Relaxed crystal structures

MoNi2P3 (P-6m2), relaxed in r2SCAN:
{"group": "P-6m2", "cell": {"a": 3.364, "c": 7.979}, "sites": [["Mo", "1a", 0, 0, 0], ["Ni", "2g", 0, 0, 0.3436], ["P", "2h", "1/3", "2/3", 0.1916], ["P", "1f", "2/3", "1/3", 0.5]]}

WNi2P3 (P-6m2), relaxed in r2SCAN:
{"group": "P-6m2", "cell": {"a": 3.361, "c": 8.008}, "sites": [["W", "1a", 0, 0, 0], ["Ni", "2g", 0, 0, 0.3441], ["P", "2h", "1/3", "2/3", 0.1913], ["P", "1f", "2/3", "1/3", 0.5]]}

ReNi2P3 (P-6m2), relaxed in r2SCAN:
{"group": "P-6m2", "cell": {"a": 3.406, "c": 7.766}, "sites": [["Re", "1a", 0, 0, 0], ["Ni", "2g", 0, 0, 0.3418], ["P", "2h", "1/3", "2/3", 0.1823], ["P", "1f", "2/3", "1/3", 0.5]]}

Ni2Cu3Zn (P4mm), relaxed in r2SCAN:
{"group": "P4mm", "cell": {"a": 2.546, "c": 10.522}, "sites": [["Zn", "1a", 0, 0, 0], ["Ni", "1b", 0.5, 0.5, 0.1662], ["Ni", "1a", 0, 0, 0.3218], ["Cu", "1b", 0.5, 0.5, 0.4853], ["Cu", "1a", 0, 0, 0.6528], ["Cu", "1b", 0.5, 0.5, 0.8219]]}

MoNi2As3 (P-6m2), relaxed in r2SCAN:
{"group": "P-6m2", "cell": {"a": 3.526, "c": 8.268}, "sites": [["Mo", "1a", 0, 0, 0], ["Ni", "2g", 0, 0, 0.3431], ["As", "2h", "1/3", "2/3", 0.1895], ["As", "1f", "2/3", "1/3", 0.5]]}

MoNi2P3 (P-3m1), relaxed in r2SCAN:
{"group": "P-3m1", "cell": {"a": 3.364, "c": 15.95}, "sites": [["Ni", "1a", 0, 0, 0], ["Mo", "2c", 0, 0, 0.1732], ["Ni", "2c", 0, 0, 0.3448], ["Ni", "1b", 0, 0, 0.5], ["P", "2d", "1/3", "2/3", 0.078], ["P", "2d", "1/3", "2/3", 0.2691], ["P", "2d", "1/3", "2/3", 0.5747]]}

MoNi2P3 (P-6m2), relaxed in r2SCAN:
{"group": "P-6m2", "cell": {"a": 3.361, "c": 23.982}, "sites": [["Mo", "1a", 0, 0, 0], ["Mo", "2g", 0, 0, 0.2306], ["Ni", "2g", 0, 0, 0.1154], ["Ni", "2g", 0, 0, 0.345], ["Ni", "2g", 0, 0, 0.4485], ["P", "2h", "1/3", "2/3", 0.0635], ["P", "2i", "2/3", "1/3", 0.1672], ["P", "2i", "2/3", "1/3", 0.2944], ["P", "2h", "1/3", "2/3", 0.3979], ["P", "1f", "2/3", "1/3", 0.5]]}
